Relaxed structures: RuAl(110) on HfO2(001) (baddeleyite structure)

The metal film is strained to fit the substrate, and the learned potential PET-MAD placed it. DFT then relaxed the substrate's upper half and the film's two nearest planes, with the rest of the film rigid.

The substrate's slab alone (24 Hf and 48 O atoms), relaxed in r2SCAN+rVV10:
72
Lattice="0 5.1839 0 -15.2769 0 0 0 0 28.9395" pbc="T T F"
O -13.789 1.514 5.5
O -8.697 1.514 5.5
O -3.605 1.514 5.5
O -11.482 4.166 5.854
O -6.39 4.166 5.854
O -1.298 4.166 5.854
Hf -15.009 0.239 6.414
Hf -9.917 0.239 6.414
Hf -4.824 0.239 6.414
Hf -12.654 2.763 6.657
Hf -7.562 2.763 6.657
Hf -2.47 2.763 6.657
O -11.149 1.546 7.155
O -6.056 1.546 7.155
O -0.964 1.546 7.155
O -14.238 3.871 7.583
O -9.146 3.871 7.583
O -4.054 3.871 7.583
O -13.869 1.202 8.057
O -8.776 1.202 8.057
O -3.684 1.202 8.057
O -11.921 3.508 8.587
O -6.828 3.508 8.587
O -1.736 3.508 8.587
Hf -10.248 2.372 8.974
Hf -5.155 2.372 8.974
Hf -0.063 2.372 8.974
Hf -13.104 4.947 9.362
Hf -8.012 4.947 9.362
Hf -2.92 4.947 9.362
O -11.449 0.927 9.732
O -6.357 0.927 9.732
O -1.264 0.927 9.732
O -14.69 3.844 10.377
O -9.597 3.844 10.377
O -4.505 3.844 10.377
O -14.221 1.32 10.68
O -9.128 1.32 10.68
O -4.036 1.32 10.68
O -12.332 4.243 11.218
O -7.24 4.243 11.218
O -2.148 4.243 11.218
Hf -10.695 0.235 11.625
Hf -5.603 0.235 11.625
Hf -0.511 0.235 11.625
Hf -13.542 2.82 12.008
Hf -8.45 2.82 12.008
Hf -3.358 2.82 12.008
O -11.88 1.668 12.402
O -6.787 1.668 12.402
O -1.695 1.668 12.402
O -15.01 3.987 12.916
O -9.918 3.987 12.916
O -4.825 3.987 12.916
O -14.655 1.32 13.426
O -9.562 1.32 13.426
O -4.47 1.32 13.426
O -12.634 3.656 13.817
O -7.542 3.656 13.817
O -2.449 3.656 13.817
Hf -11.142 2.424 14.332
Hf -6.05 2.424 14.332
Hf -0.957 2.424 14.332
Hf -13.873 4.953 14.572
Hf -8.781 4.953 14.572
Hf -3.688 4.953 14.572
O -12.315 1.029 15.142
O -7.223 1.029 15.142
O -2.131 1.029 15.142
O -15.095 3.678 15.48
O -10.003 3.678 15.48
O -4.911 3.678 15.48

The strained film alone (24 Al and 24 Ru atoms), relaxed in r2SCAN+rVV10:
48
Lattice="0 5.1839 0 -15.2769 0 0 0 0 28.9395" pbc="T T F"
Ru -12.773 0.774 17.83
Ru -5.134 0.774 17.83
Ru -10.226 2.502 17.83
Ru -2.588 2.502 17.83
Ru -7.68 4.23 17.83
Ru -0.042 4.23 17.83
Al -7.68 1.638 17.851
Al -0.042 1.638 17.851
Al -12.773 3.366 17.851
Al -5.134 3.366 17.851
Al -10.227 5.094 17.851
Al -2.588 5.094 17.851
Ru -8.953 0.773 19.889
Ru -1.315 0.773 19.889
Al -11.499 1.637 19.878
Al -3.861 1.637 19.878
Ru -14.045 2.501 19.889
Ru -6.407 2.501 19.889
Al -8.953 3.365 19.878
Al -1.315 3.365 19.878
Ru -11.499 4.229 19.889
Ru -3.861 4.229 19.889
Al -14.045 5.093 19.878
Al -6.407 5.093 19.878
Ru -12.773 0.773 21.932
Ru -5.134 0.773 21.932
Al -7.68 1.637 21.932
Al -0.042 1.637 21.932
Ru -10.226 2.501 21.932
Ru -2.588 2.501 21.932
Al -12.773 3.365 21.932
Al -5.134 3.365 21.932
Ru -7.68 4.229 21.932
Ru -0.042 4.229 21.932
Al -10.226 5.093 21.932
Al -2.588 5.093 21.932
Ru -8.953 0.773 24.037
Ru -1.315 0.773 24.037
Al -11.499 1.637 24.037
Al -3.861 1.637 24.037
Ru -14.046 2.501 24.037
Ru -6.407 2.501 24.037
Al -8.953 3.365 24.037
Al -1.315 3.365 24.037
Ru -11.499 4.229 24.037
Ru -3.861 4.229 24.037
Al -14.046 5.093 24.037
Al -6.407 5.093 24.037
